Relaxed structures from a DFT study of Mo substituting for Sc at the Σ5 (310)[001] symmetric tilt grain boundary in L12 Al3Sc

They can include metastable forms and reference structures, such as a clean host or a free molecule. Learned potentials proposed many of the starting structures, and made any amorphous part.

A periodic cell (Al132MoSc43), relaxed in r2SCAN with the first 24 atoms held:
176
Lattice="8.1732 0 0 4.0866 12.923 0 0 0 29.1493" pbc="T T T"
Al 3.065 8.679 0.652
Al 7.152 8.679 0.652
Al 3.065 2.18 0.864
Al 7.152 2.18 0.864
Al 1.022 0.281 1.239
Al 5.108 0.281 1.239
Al 5.108 6.674 1.205
Al 9.195 6.674 1.205
Al 3.065 4.714 1.862
Al 7.152 4.714 1.862
Sc 7.152 11.267 1.947
Sc 11.238 11.267 1.947
Al 3.065 8.885 27.265
Al 7.152 8.885 27.265
Al 3.065 2.257 27.366
Al 7.152 2.257 27.366
Sc 5.108 10.694 28.375
Sc 9.195 10.694 28.375
Al 7.152 12.734 28.604
Al 11.238 12.734 28.604
Sc 5.108 3.984 28.725
Sc 9.195 3.984 28.725
Al 3.065 6.12 28.768
Al 7.152 6.12 28.768
Al 5.108 9.315 2.435
Al 9.194 9.315 2.435
Al 1.021 2.925 2.507
Al 5.109 2.924 2.507
Sc 3.065 7.363 3.217
Sc 7.151 7.365 3.221
Al 3.066 0.929 3.258
Al 7.151 0.93 3.258
Al 5.108 5.439 3.857
Al 9.193 5.44 3.856
Al 5.106 11.917 3.854
Al 9.196 11.918 3.854
Sc 3.064 3.532 4.544
Sc 7.151 3.533 4.545
Al 7.15 9.956 4.498
Al 11.237 9.957 4.493
Al 1.02 1.578 5.157
Al 5.109 1.577 5.156
Al 5.107 8.03 5.152
Al 9.195 8.03 5.152
Al 3.062 6.103 5.822
Al 7.149 6.104 5.821
Sc 7.15 12.555 5.8
Sc 11.237 12.556 5.797
Al 5.107 10.611 6.446
Al 9.192 10.611 6.446
Al 5.105 4.172 6.478
Al 9.196 4.172 6.479
Al 3.063 2.221 7.118
Al 7.15 2.226 7.112
Sc 3.063 8.674 7.106
Sc 7.15 8.676 7.129
Al 1.021 0.28 7.734
Al 5.104 0.281 7.733
Al 5.104 6.753 7.762
Al 9.193 6.753 7.762
Sc 3.062 4.824 8.433
Sc 7.148 4.823 8.432
Al 7.149 11.255 8.376
Al 11.236 11.251 8.38
Al 1.02 2.867 9.063
Al 5.104 2.867 9.063
Al 5.073 9.322 9.065
Al 9.224 9.32 9.065
Sc 3.062 0.89 9.682
Sc 7.149 0.906 9.651
Al 7.148 7.386 9.742
Al 3.062 7.451 9.789
Al 5.083 11.892 10.295
Al 9.215 11.891 10.295
Al 5.097 5.499 10.365
Al 9.197 5.5 10.365
Mo 11.235 10.055 10.812
Sc 7.148 9.958 10.91
Al 3.061 3.446 11.004
Al 7.148 3.455 11
Al 1.01 1.52 11.633
Al 5.113 1.519 11.634
Al 5.018 8.13 11.759
Al 9.28 8.13 11.761
Al 11.235 12.482 12.246
Sc 7.147 6.06 12.341
Al 7.148 12.445 12.32
Sc 3.063 5.994 12.374
Al 5.114 4.043 12.676
Al 9.181 4.045 12.678
Al 5.036 10.64 12.735
Al 9.262 10.641 12.735
Sc 3.061 2.194 13.753
Sc 7.148 2.238 13.787
Al 0.987 0.159 13.988
Al 5.137 0.159 13.988
Sc 3.062 8.912 14.141
Sc 7.149 8.965 14.109
Al 5.1 6.809 14.17
Al 9.2 6.807 14.168
Al 5.096 4.238 15.213
Al 9.206 4.236 15.213
Al 5.078 10.719 15.408
Al 9.218 10.719 15.407
Al 3.064 6.241 15.77
Al 7.151 6.236 15.751
Al 7.15 12.59 15.752
Al 11.236 12.631 15.813
Al 5.108 8.196 16.425
Al 9.194 8.195 16.424
Sc 1.03 1.633 16.492
Sc 5.098 1.634 16.492
Al 3.064 3.595 16.997
Al 7.151 3.592 16.981
Al 7.15 9.987 17.053
Al 11.236 9.989 17.071
Sc 5.112 5.549 17.781
Sc 9.189 5.549 17.781
Al 5.113 11.981 17.811
Al 9.189 11.981 17.81
Al 3.064 1 18.409
Al 7.152 0.998 18.403
Al 3.065 7.476 18.416
Al 7.151 7.48 18.414
Al 1.019 2.955 19.047
Al 5.111 2.956 19.047
Sc 5.109 9.391 19.103
Sc 9.191 9.391 19.103
Al 3.063 4.892 19.709
Al 7.15 4.894 19.711
Al 7.151 11.342 19.718
Al 11.237 11.345 19.713
Sc 1.022 0.363 20.348
Sc 5.108 0.364 20.348
Al 5.108 6.827 20.379
Al 9.194 6.827 20.379
Al 3.063 2.311 20.994
Al 7.15 2.311 20.997
Al 3.065 8.76 21.036
Al 7.152 8.759 21.038
Sc 5.109 4.254 21.67
Sc 9.194 4.254 21.67
Al 5.107 10.707 21.676
Al 9.195 10.707 21.676
Al 3.065 6.191 22.31
Al 7.152 6.191 22.311
Al 7.152 12.643 22.298
Al 11.238 12.644 22.298
Al 1.023 1.668 22.934
Al 5.107 1.668 22.934
Sc 5.109 8.128 22.99
Sc 9.196 8.128 22.991
Al 3.065 3.62 23.61
Al 7.152 3.619 23.61
Al 7.152 10.068 23.637
Al 11.238 10.068 23.636
Sc 5.108 12.023 24.243
Sc 9.195 12.023 24.243
Al 5.109 5.556 24.31
Al 9.194 5.556 24.311
Al 3.066 1.018 24.873
Al 7.152 1.017 24.873
Al 3.066 7.452 24.935
Al 7.153 7.451 24.935
Sc 1.022 2.958 25.48
Sc 5.108 2.958 25.48
Al 5.108 9.479 25.586
Al 9.195 9.479 25.586
Al 7.151 11.399 26.223
Al 11.238 11.399 26.223
Al 3.065 4.856 26.338
Al 7.152 4.856 26.337
Al 1.021 0.441 26.892
Al 5.108 0.441 26.892
Sc 5.108 6.895 26.938
Sc 9.195 6.895 26.938

A periodic cell (Al132MoSc43), relaxed in r2SCAN with the first 24 atoms held:
176
Lattice="8.1732 0 0 4.0866 12.923 0 0 0 29.1493" pbc="T T T"
Al 3.065 8.679 0.652
Al 7.152 8.679 0.652
Al 3.065 2.18 0.864
Al 7.152 2.18 0.864
Al 1.022 0.281 1.239
Al 5.108 0.281 1.239
Al 5.108 6.674 1.205
Al 9.195 6.674 1.205
Al 3.065 4.714 1.862
Al 7.152 4.714 1.862
Sc 7.152 11.267 1.947
Sc 11.238 11.267 1.947
Al 3.065 8.885 27.265
Al 7.152 8.885 27.265
Al 3.065 2.257 27.366
Al 7.152 2.257 27.366
Sc 5.108 10.694 28.375
Sc 9.195 10.694 28.375
Al 7.152 12.734 28.604
Al 11.238 12.734 28.604
Sc 5.108 3.984 28.725
Sc 9.195 3.984 28.725
Al 3.065 6.12 28.768
Al 7.152 6.12 28.768
Al 5.108 9.315 2.435
Al 9.195 9.315 2.436
Al 1.022 2.921 2.509
Al 5.109 2.921 2.509
Sc 3.065 7.363 3.222
Sc 7.152 7.363 3.222
Al 3.064 0.924 3.263
Al 7.152 0.924 3.263
Al 5.108 5.434 3.858
Al 9.195 5.435 3.858
Al 5.107 11.914 3.859
Al 9.194 11.914 3.859
Sc 3.065 3.523 4.547
Sc 7.152 3.523 4.547
Al 7.15 9.958 4.498
Al 11.237 9.958 4.498
Al 1.022 1.571 5.167
Al 5.108 1.571 5.168
Al 5.107 8.024 5.156
Al 9.194 8.024 5.157
Al 3.063 6.091 5.823
Al 7.15 6.091 5.823
Sc 7.149 12.552 5.806
Sc 11.238 12.552 5.806
Al 5.107 4.159 6.481
Al 9.194 4.156 6.482
Al 5.107 10.61 6.453
Al 9.194 10.61 6.453
Al 3.065 2.209 7.128
Al 7.149 2.21 7.128
Sc 3.064 8.673 7.118
Sc 7.149 8.673 7.119
Al 1.02 0.279 7.763
Al 5.106 0.279 7.759
Al 5.106 6.733 7.75
Al 9.193 6.734 7.751
Sc 3.062 4.792 8.434
Sc 7.149 4.793 8.434
Al 7.15 11.259 8.399
Al 11.236 11.259 8.399
Al 1.019 2.852 9.084
Al 5.106 2.852 9.089
Al 5.106 9.308 9.065
Al 9.193 9.306 9.066
Sc 3.062 0.903 9.717
Sc 7.15 0.903 9.718
Al 3.064 7.377 9.742
Al 7.148 7.377 9.743
Al 5.106 11.915 10.35
Al 9.193 11.911 10.335
Al 5.105 5.473 10.359
Al 9.191 5.473 10.362
Sc 7.151 9.972 10.949
Sc 11.234 9.972 10.948
Al 3.055 3.451 11.031
Al 7.157 3.451 11.032
Al 1.02 1.536 11.705
Al 5.107 1.519 11.699
Al 5.105 8.062 11.769
Al 9.192 8.065 11.776
Sc 3.067 6.034 12.338
Sc 7.145 6.035 12.337
Al 7.141 12.491 12.39
Al 11.245 12.491 12.39
Al 5.106 4.051 12.697
Al 9.192 4.073 12.726
Al 5.106 10.654 12.825
Al 9.194 10.678 12.839
Sc 3.066 2.248 13.821
Sc 7.147 2.248 13.823
Al 5.106 0.191 14.109
Sc 3.062 8.846 14.143
Sc 7.152 8.848 14.143
Al 1.02 0.261 14.159
Al 5.107 6.712 14.206
Al 9.193 6.709 14.173
Al 5.109 4.168 15.245
Al 9.196 4.056 15.264
Al 5.105 10.671 15.427
Al 9.194 10.665 15.457
Al 3.049 6.159 15.774
Al 7.167 6.159 15.774
Al 7.091 12.749 15.872
Al 11.299 12.747 15.874
Al 9.195 8.134 16.42
Al 5.108 8.152 16.43
Sc 5.11 1.661 16.553
Mo 1.024 1.681 16.697
Al 3.033 3.542 17.001
Al 7.185 3.541 17.002
Al 7.139 10.006 17.036
Al 11.249 10.006 17.037
Sc 5.109 5.511 17.787
Sc 9.195 5.526 17.786
Al 9.197 12.015 17.776
Al 5.109 12.056 17.763
Al 3.035 1.027 18.409
Al 7.184 1.025 18.408
Al 3.067 7.472 18.399
Al 7.15 7.472 18.399
Al 1.023 2.956 19.069
Al 5.111 2.959 19.071
Sc 5.108 9.407 19.072
Sc 9.194 9.413 19.061
Al 3.062 4.894 19.715
Al 7.154 4.893 19.715
Al 7.148 11.357 19.686
Al 11.241 11.357 19.687
Sc 5.11 0.369 20.329
Sc 1.024 0.367 20.354
Al 5.11 6.833 20.366
Al 9.195 6.837 20.37
Al 3.065 2.317 21.007
Al 7.152 2.317 21.007
Al 3.065 8.768 21.015
Al 7.152 8.769 21.015
Sc 5.109 4.261 21.667
Sc 9.196 4.258 21.671
Al 5.109 10.712 21.662
Al 9.195 10.714 21.657
Al 3.062 6.199 22.303
Al 7.154 6.199 22.303
Al 7.152 12.645 22.293
Al 11.241 12.645 22.292
Al 1.023 1.668 22.938
Al 5.108 1.668 22.93
Sc 5.109 8.132 22.978
Sc 9.196 8.136 22.98
Al 3.065 3.623 23.609
Al 7.154 3.623 23.609
Al 7.153 10.072 23.624
Al 11.24 10.072 23.624
Sc 5.109 12.021 24.239
Sc 9.196 12.023 24.234
Al 5.108 5.56 24.308
Al 9.196 5.561 24.307
Al 3.066 1.019 24.869
Al 7.153 1.019 24.868
Al 3.067 7.456 24.929
Al 7.153 7.456 24.929
Sc 1.022 2.961 25.48
Sc 5.109 2.961 25.477
Al 5.108 9.48 25.582
Al 9.195 9.481 25.582
Al 7.152 11.399 26.219
Al 11.238 11.399 26.219
Al 3.065 4.858 26.335
Al 7.152 4.858 26.336
Al 1.022 0.441 26.89
Al 5.108 0.442 26.888
Sc 5.108 6.896 26.935
Sc 9.195 6.895 26.932

A periodic cell (Al132MoSc43), relaxed in r2SCAN with the first 24 atoms held:
176
Lattice="8.1732 0 0 4.0866 12.923 0 0 0 29.1493" pbc="T T T"
Al 3.065 8.679 0.652
Al 7.152 8.679 0.652
Al 3.065 2.18 0.864
Al 7.152 2.18 0.864
Al 1.022 0.281 1.239
Al 5.108 0.281 1.239
Al 5.108 6.674 1.205
Al 9.195 6.674 1.205
Al 3.065 4.714 1.862
Al 7.152 4.714 1.862
Sc 7.152 11.267 1.947
Sc 11.238 11.267 1.947
Al 3.065 8.885 27.265
Al 7.152 8.885 27.265
Al 3.065 2.257 27.366
Al 7.152 2.257 27.366
Sc 5.108 10.694 28.375
Sc 9.195 10.694 28.375
Al 7.152 12.734 28.604
Al 11.238 12.734 28.604
Sc 5.108 3.984 28.725
Sc 9.195 3.984 28.725
Al 3.065 6.12 28.768
Al 7.152 6.12 28.768
Al 5.108 9.313 2.434
Al 9.195 9.313 2.437
Al 1.022 2.922 2.509
Al 5.108 2.92 2.509
Sc 3.064 7.361 3.223
Sc 7.152 7.361 3.222
Al 3.066 0.925 3.261
Al 7.152 0.925 3.261
Al 5.107 5.434 3.859
Al 9.194 5.434 3.861
Al 5.107 11.914 3.857
Al 9.194 11.913 3.857
Sc 3.066 3.524 4.547
Sc 7.152 3.524 4.547
Al 7.152 9.955 4.497
Al 11.236 9.955 4.497
Al 1.022 1.572 5.164
Al 5.108 1.571 5.164
Al 5.107 8.021 5.158
Al 9.194 8.021 5.157
Al 3.063 6.088 5.827
Al 7.15 6.088 5.827
Sc 7.15 12.552 5.8
Sc 11.237 12.552 5.8
Al 5.107 10.607 6.448
Al 9.194 10.607 6.447
Al 5.107 4.159 6.484
Al 9.194 4.16 6.484
Al 3.064 2.212 7.125
Al 7.15 2.212 7.125
Sc 3.064 8.665 7.122
Sc 7.15 8.665 7.123
Al 5.107 0.277 7.75
Al 1.02 0.278 7.75
Al 5.106 6.73 7.761
Al 9.193 6.729 7.758
Sc 3.063 4.793 8.441
Sc 7.149 4.793 8.441
Al 7.148 11.257 8.383
Al 11.237 11.257 8.383
Al 1.018 2.854 9.087
Al 5.106 2.853 9.087
Al 5.106 9.303 9.06
Al 9.193 9.31 9.053
Sc 3.062 0.902 9.698
Sc 7.15 0.903 9.698
Al 3.063 7.369 9.763
Al 7.149 7.37 9.763
Al 5.106 11.908 10.325
Al 9.193 11.91 10.323
Al 5.105 5.467 10.385
Al 9.192 5.472 10.382
Sc 7.151 9.972 10.927
Sc 11.235 9.972 10.927
Al 3.064 3.446 11.043
Al 7.147 3.446 11.043
Al 1.019 1.527 11.684
Al 5.106 1.527 11.68
Al 5.107 8.067 11.778
Al 9.193 8.072 11.775
Al 7.149 12.485 12.349
Al 11.237 12.484 12.349
Sc 3.061 6.026 12.387
Sc 7.151 6.026 12.386
Al 5.106 4.044 12.721
Al 9.191 4.049 12.727
Al 5.106 10.662 12.825
Al 9.193 10.668 12.811
Sc 3.055 2.252 13.84
Sc 7.157 2.251 13.837
Al 1.019 0.186 14.06
Al 5.106 0.198 14.066
Al 9.193 6.846 14.147
Al 5.107 6.806 14.193
Sc 3.061 8.911 14.189
Sc 7.154 8.911 14.188
Al 5.11 4.284 15.261
Al 9.197 4.309 15.288
Al 9.192 10.736 15.448
Al 5.106 10.71 15.478
Al 3.019 6.253 15.81
Al 7.197 6.254 15.811
Al 7.153 12.671 15.84
Al 11.237 12.672 15.838
Sc 1.022 1.688 16.523
Sc 5.11 1.7 16.539
Al 9.196 8.128 16.462
Al 5.11 8.169 16.451
Al 3.036 3.66 17.029
Al 7.182 3.661 17.029
Al 7.169 9.978 17.073
Al 11.219 9.979 17.073
Sc 5.109 5.564 17.809
Al 5.109 12.014 17.822
Al 9.196 12.016 17.822
Mo 9.197 5.488 17.891
Al 3.063 1.034 18.425
Al 7.155 1.034 18.425
Al 3.014 7.447 18.388
Al 7.204 7.446 18.388
Al 1.024 3.003 19.063
Al 5.111 2.985 19.071
Sc 5.108 9.385 19.086
Sc 9.195 9.407 19.106
Al 3.037 4.906 19.696
Al 7.182 4.906 19.695
Al 7.151 11.356 19.712
Al 11.24 11.357 19.712
Al 9.197 6.812 20.345
Sc 1.024 0.384 20.354
Sc 5.11 0.389 20.354
Al 5.109 6.83 20.372
Al 3.064 2.33 21.003
Al 7.153 2.33 21.003
Al 3.06 8.759 21.022
Al 7.156 8.76 21.022
Sc 5.11 4.27 21.665
Sc 9.196 4.265 21.687
Al 5.109 10.714 21.666
Al 9.195 10.713 21.67
Al 3.064 6.2 22.3
Al 7.154 6.2 22.3
Al 7.151 12.651 22.297
Al 11.241 12.651 22.297
Al 1.022 1.678 22.941
Al 5.109 1.682 22.938
Sc 5.109 8.129 22.968
Sc 9.196 8.129 22.976
Al 3.067 3.628 23.613
Al 7.153 3.627 23.613
Al 7.154 10.071 23.628
Al 11.238 10.072 23.628
Sc 5.109 12.027 24.24
Sc 9.196 12.027 24.236
Al 5.108 5.56 24.306
Al 9.195 5.561 24.309
Al 3.067 1.022 24.872
Al 7.152 1.023 24.872
Al 3.066 7.459 24.929
Al 7.155 7.459 24.929
Sc 1.022 2.964 25.484
Sc 5.108 2.964 25.481
Al 5.108 9.48 25.581
Al 9.195 9.481 25.582
Al 7.152 11.398 26.219
Al 11.237 11.398 26.22
Al 3.065 4.859 26.336
Al 7.153 4.86 26.336
Al 1.022 0.442 26.891
Al 5.108 0.443 26.891
Sc 5.108 6.897 26.937
Sc 9.195 6.895 26.932

A periodic cell (Al132MoSc43), relaxed in r2SCAN with the first 24 atoms held:
176
Lattice="8.1732 0 0 4.0866 12.923 0 0 0 29.1493" pbc="T T T"
Al 3.065 8.679 0.652
Al 7.152 8.679 0.652
Al 3.065 2.18 0.864
Al 7.152 2.18 0.864
Al 1.022 0.281 1.239
Al 5.108 0.281 1.239
Al 5.108 6.674 1.205
Al 9.195 6.674 1.205
Al 3.065 4.714 1.862
Al 7.152 4.714 1.862
Sc 7.152 11.267 1.947
Sc 11.238 11.267 1.947
Al 3.065 8.885 27.265
Al 7.152 8.885 27.265
Al 3.065 2.257 27.366
Al 7.152 2.257 27.366
Sc 5.108 10.694 28.375
Sc 9.195 10.694 28.375
Al 7.152 12.734 28.604
Al 11.238 12.734 28.604
Sc 5.108 3.984 28.725
Sc 9.195 3.984 28.725
Al 3.065 6.12 28.768
Al 7.152 6.12 28.768
Al 5.108 9.319 2.434
Al 9.195 9.318 2.433
Al 1.022 2.925 2.504
Al 5.108 2.925 2.505
Sc 3.065 7.369 3.217
Sc 7.152 7.37 3.218
Al 3.065 0.93 3.257
Al 7.152 0.929 3.258
Al 5.107 5.441 3.852
Al 9.194 5.441 3.852
Al 5.107 11.921 3.853
Al 9.194 11.921 3.854
Sc 3.064 3.531 4.538
Sc 7.151 3.532 4.54
Al 7.151 9.968 4.491
Al 11.237 9.967 4.492
Al 5.106 8.035 5.147
Al 9.196 8.036 5.147
Al 1.022 1.583 5.158
Al 5.108 1.583 5.158
Al 3.064 6.101 5.809
Al 7.149 6.101 5.815
Sc 7.15 12.566 5.795
Sc 11.237 12.569 5.797
Al 5.105 10.626 6.443
Al 9.196 10.626 6.443
Al 5.108 4.172 6.466
Al 9.193 4.173 6.467
Al 3.063 2.23 7.113
Al 7.149 2.233 7.122
Sc 3.063 8.682 7.111
Sc 7.15 8.688 7.104
Al 1.02 0.301 7.749
Al 5.106 0.301 7.749
Al 5.111 6.753 7.736
Al 9.187 6.753 7.737
Sc 3.062 4.812 8.406
Sc 7.148 4.815 8.431
Al 7.149 11.28 8.384
Al 11.235 11.286 8.376
Al 5.109 9.325 9.04
Al 9.189 9.326 9.039
Al 1.013 2.885 9.082
Al 5.11 2.885 9.081
Sc 3.062 0.944 9.691
Sc 7.149 0.948 9.707
Al 3.062 7.394 9.713
Al 7.15 7.394 9.712
Al 5.091 5.506 10.34
Al 9.204 5.505 10.341
Al 5.109 11.937 10.319
Al 9.188 11.937 10.318
Sc 7.149 9.964 10.919
Sc 11.235 9.993 10.897
Al 3.061 3.521 11.016
Al 7.147 3.512 11.057
Al 1.03 1.603 11.68
Al 5.094 1.605 11.68
Al 5.06 8.066 11.762
Al 9.237 8.066 11.761
Mo 3.061 6.11 12.036
Sc 7.148 6.092 12.323
Al 7.148 12.501 12.32
Al 11.235 12.507 12.329
Al 5.016 4.188 12.729
Al 9.278 4.188 12.729
Al 5.101 10.673 12.794
Al 9.196 10.673 12.795
Sc 3.061 2.245 13.83
Sc 7.149 2.272 13.809
Al 1.016 0.196 14.036
Al 5.107 0.196 14.034
Al 4.958 6.675 14.071
Al 9.34 6.675 14.071
Sc 7.147 8.835 14.116
Sc 3.063 8.906 14.126
Al 5.136 4.173 15.289
Al 9.166 4.172 15.289
Al 5.109 10.693 15.432
Al 9.189 10.694 15.43
Al 7.15 6.237 15.705
Al 7.151 12.614 15.814
Al 11.237 12.618 15.814
Al 3.065 6.228 15.879
Al 5.114 8.131 16.365
Al 9.188 8.132 16.365
Sc 1.02 1.612 16.542
Sc 5.109 1.611 16.542
Al 3.065 3.563 17.029
Al 7.151 3.577 17.016
Al 11.236 9.952 17.049
Al 7.149 9.956 17.053
Sc 5.11 5.528 17.802
Sc 9.193 5.528 17.801
Al 5.108 11.958 17.822
Al 9.193 11.958 17.823
Al 3.065 0.971 18.434
Al 7.152 0.979 18.431
Al 7.151 7.447 18.405
Al 3.065 7.451 18.433
Al 1.028 2.935 19.079
Al 5.104 2.935 19.079
Sc 5.11 9.366 19.087
Sc 9.191 9.366 19.087
Al 3.065 4.875 19.731
Al 7.151 4.876 19.724
Al 7.15 11.319 19.72
Al 11.237 11.316 19.72
Sc 1.021 0.34 20.361
Sc 5.111 0.341 20.361
Al 5.11 6.812 20.385
Al 9.193 6.813 20.385
Al 3.064 2.291 21.017
Al 7.151 2.295 21.015
Al 3.064 8.747 21.035
Al 7.151 8.739 21.032
Sc 5.11 4.241 21.685
Sc 9.194 4.241 21.685
Al 5.11 10.687 21.675
Al 9.194 10.687 21.675
Al 3.065 6.178 22.318
Al 7.152 6.18 22.32
Al 7.152 12.627 22.305
Al 11.239 12.625 22.303
Al 1.021 1.654 22.945
Al 5.11 1.654 22.944
Sc 5.109 8.116 22.992
Sc 9.195 8.116 22.993
Al 3.066 3.609 23.618
Al 7.152 3.609 23.618
Al 7.152 10.056 23.638
Al 11.239 10.056 23.638
Sc 5.109 12.01 24.245
Sc 9.196 12.011 24.245
Al 5.109 5.548 24.317
Al 9.194 5.548 24.317
Al 3.066 1.008 24.878
Al 7.153 1.007 24.878
Al 3.067 7.445 24.938
Al 7.153 7.446 24.939
Sc 1.021 2.952 25.483
Sc 5.109 2.952 25.483
Al 5.108 9.473 25.587
Al 9.195 9.472 25.587
Al 7.151 11.394 26.224
Al 11.238 11.394 26.224
Al 3.065 4.851 26.34
Al 7.152 4.852 26.34
Al 1.022 0.438 26.894
Al 5.108 0.438 26.894
Sc 5.107 6.893 26.94
Sc 9.196 6.892 26.94

A periodic cell (Al132MoSc43), relaxed in r2SCAN with the first 24 atoms held:
176
Lattice="8.1732 0 0 4.0866 12.923 0 0 0 29.1493" pbc="T T T"
Al 3.065 8.679 0.652
Al 7.152 8.679 0.652
Al 3.065 2.18 0.864
Al 7.152 2.18 0.864
Al 1.022 0.281 1.239
Al 5.108 0.281 1.239
Al 5.108 6.674 1.205
Al 9.195 6.674 1.205
Al 3.065 4.714 1.862
Al 7.152 4.714 1.862
Sc 7.152 11.267 1.947
Sc 11.238 11.267 1.947
Al 3.065 8.885 27.265
Al 7.152 8.885 27.265
Al 3.065 2.257 27.366
Al 7.152 2.257 27.366
Sc 5.108 10.694 28.375
Sc 9.195 10.694 28.375
Al 7.152 12.734 28.604
Al 11.238 12.734 28.604
Sc 5.108 3.984 28.725
Sc 9.195 3.984 28.725
Al 3.065 6.12 28.768
Al 7.152 6.12 28.768
Al 5.108 9.306 2.433
Al 9.195 9.307 2.432
Al 1.022 2.915 2.504
Al 5.108 2.914 2.505
Sc 3.065 7.349 3.218
Sc 7.152 7.349 3.217
Al 3.067 0.915 3.257
Al 7.152 0.915 3.258
Al 5.108 5.419 3.854
Al 9.195 5.419 3.855
Al 5.108 11.9 3.853
Al 9.194 11.9 3.853
Sc 3.066 3.506 4.54
Sc 7.152 3.506 4.541
Al 7.15 9.938 4.489
Al 11.238 9.938 4.492
Al 5.108 8 5.148
Al 9.195 8 5.148
Al 5.107 1.55 5.158
Al 1.023 1.55 5.159
Al 3.065 6.065 5.818
Al 7.15 6.065 5.815
Sc 7.151 12.527 5.79
Sc 11.237 12.528 5.796
Al 5.111 10.578 6.441
Al 9.191 10.578 6.441
Al 5.107 4.132 6.473
Al 9.196 4.132 6.473
Al 3.064 2.176 7.121
Al 7.151 2.184 7.112
Sc 3.063 8.633 7.115
Sc 7.15 8.632 7.104
Al 1.027 0.239 7.743
Al 5.1 0.239 7.743
Al 5.111 6.698 7.755
Al 9.19 6.698 7.756
Sc 3.063 4.757 8.426
Sc 7.149 4.758 8.417
Al 7.15 11.211 8.382
Al 11.236 11.222 8.372
Al 5.112 9.27 9.039
Al 9.186 9.271 9.038
Al 1.02 2.817 9.075
Al 5.105 2.818 9.075
Sc 3.063 0.84 9.705
Sc 7.149 0.87 9.661
Al 3.062 7.32 9.753
Al 7.149 7.33 9.752
Al 5.093 11.857 10.329
Al 9.204 11.857 10.329
Al 5.11 5.431 10.37
Al 9.187 5.43 10.37
Sc 11.235 9.916 10.885
Al 3.062 3.399 11.02
Al 7.148 3.421 11.011
Sc 7.149 9.913 10.959
Al 1.011 1.479 11.658
Al 5.114 1.479 11.659
Al 5.089 8.033 11.742
Al 9.208 8.033 11.74
Al 11.235 12.491 12.276
Sc 3.062 5.99 12.384
Sc 7.15 6.03 12.422
Al 7.149 12.372 12.397
Al 5.101 3.994 12.677
Al 9.197 3.992 12.675
Al 4.946 10.545 12.844
Al 9.351 10.544 12.845
Sc 3.063 2.167 13.786
Sc 7.148 2.235 13.807
Al 0.993 0.143 14.049
Al 5.131 0.142 14.048
Sc 7.147 9.017 14.138
Al 5.042 6.972 14.167
Al 9.257 6.975 14.167
Mo 3.066 8.875 14.427
Al 5.068 4.38 15.181
Al 9.236 4.38 15.18
Al 4.952 10.69 15.415
Al 9.346 10.689 15.414
Al 7.15 6.351 15.729
Al 3.064 6.395 15.83
Al 7.151 12.639 15.805
Al 11.238 12.746 15.867
Sc 1.03 1.746 16.49
Sc 5.099 1.745 16.489
Al 5.059 8.231 16.463
Al 9.245 8.23 16.463
Al 7.151 3.694 16.948
Al 3.065 3.68 17.006
Al 7.15 10.047 17.008
Al 11.238 9.986 17.114
Sc 5.121 5.603 17.795
Sc 9.182 5.603 17.795
Al 5.104 12.04 17.779
Al 9.199 12.039 17.779
Al 3.065 1.069 18.401
Al 7.152 1.068 18.403
Al 7.151 7.527 18.435
Al 3.065 7.508 18.472
Al 1.02 3.008 19.052
Al 5.111 3.008 19.052
Sc 5.119 9.444 19.114
Sc 9.183 9.444 19.113
Al 3.064 4.935 19.723
Al 7.151 4.937 19.722
Al 7.151 11.393 19.7
Al 11.238 11.39 19.715
Sc 1.026 0.401 20.343
Sc 5.106 0.401 20.343
Al 5.112 6.868 20.392
Al 9.192 6.868 20.392
Al 3.065 2.347 20.997
Al 7.151 2.346 21.001
Al 3.065 8.796 21.044
Al 7.152 8.8 21.045
Sc 5.11 4.286 21.679
Sc 9.193 4.285 21.68
Al 5.11 10.742 21.677
Al 9.194 10.742 21.677
Al 3.065 6.22 22.317
Al 7.152 6.221 22.318
Al 7.152 12.674 22.298
Al 11.238 12.672 22.296
Al 1.024 1.692 22.936
Al 5.107 1.692 22.935
Sc 5.109 8.156 22.997
Sc 9.196 8.156 22.997
Al 3.065 3.641 23.613
Al 7.152 3.641 23.615
Al 7.153 10.093 23.639
Al 11.239 10.092 23.64
Sc 5.108 12.042 24.246
Sc 9.197 12.042 24.246
Al 5.109 5.575 24.315
Al 9.195 5.575 24.315
Al 3.066 1.033 24.871
Al 7.153 1.033 24.871
Al 3.066 7.467 24.937
Al 7.153 7.468 24.938
Sc 1.022 2.971 25.483
Sc 5.108 2.971 25.482
Al 5.108 9.493 25.59
Al 9.195 9.493 25.59
Al 7.151 11.408 26.224
Al 11.238 11.407 26.223
Al 3.065 4.864 26.339
Al 7.152 4.865 26.338
Al 1.022 0.449 26.894
Al 5.108 0.449 26.894
Sc 5.107 6.903 26.941
Sc 9.195 6.902 26.941
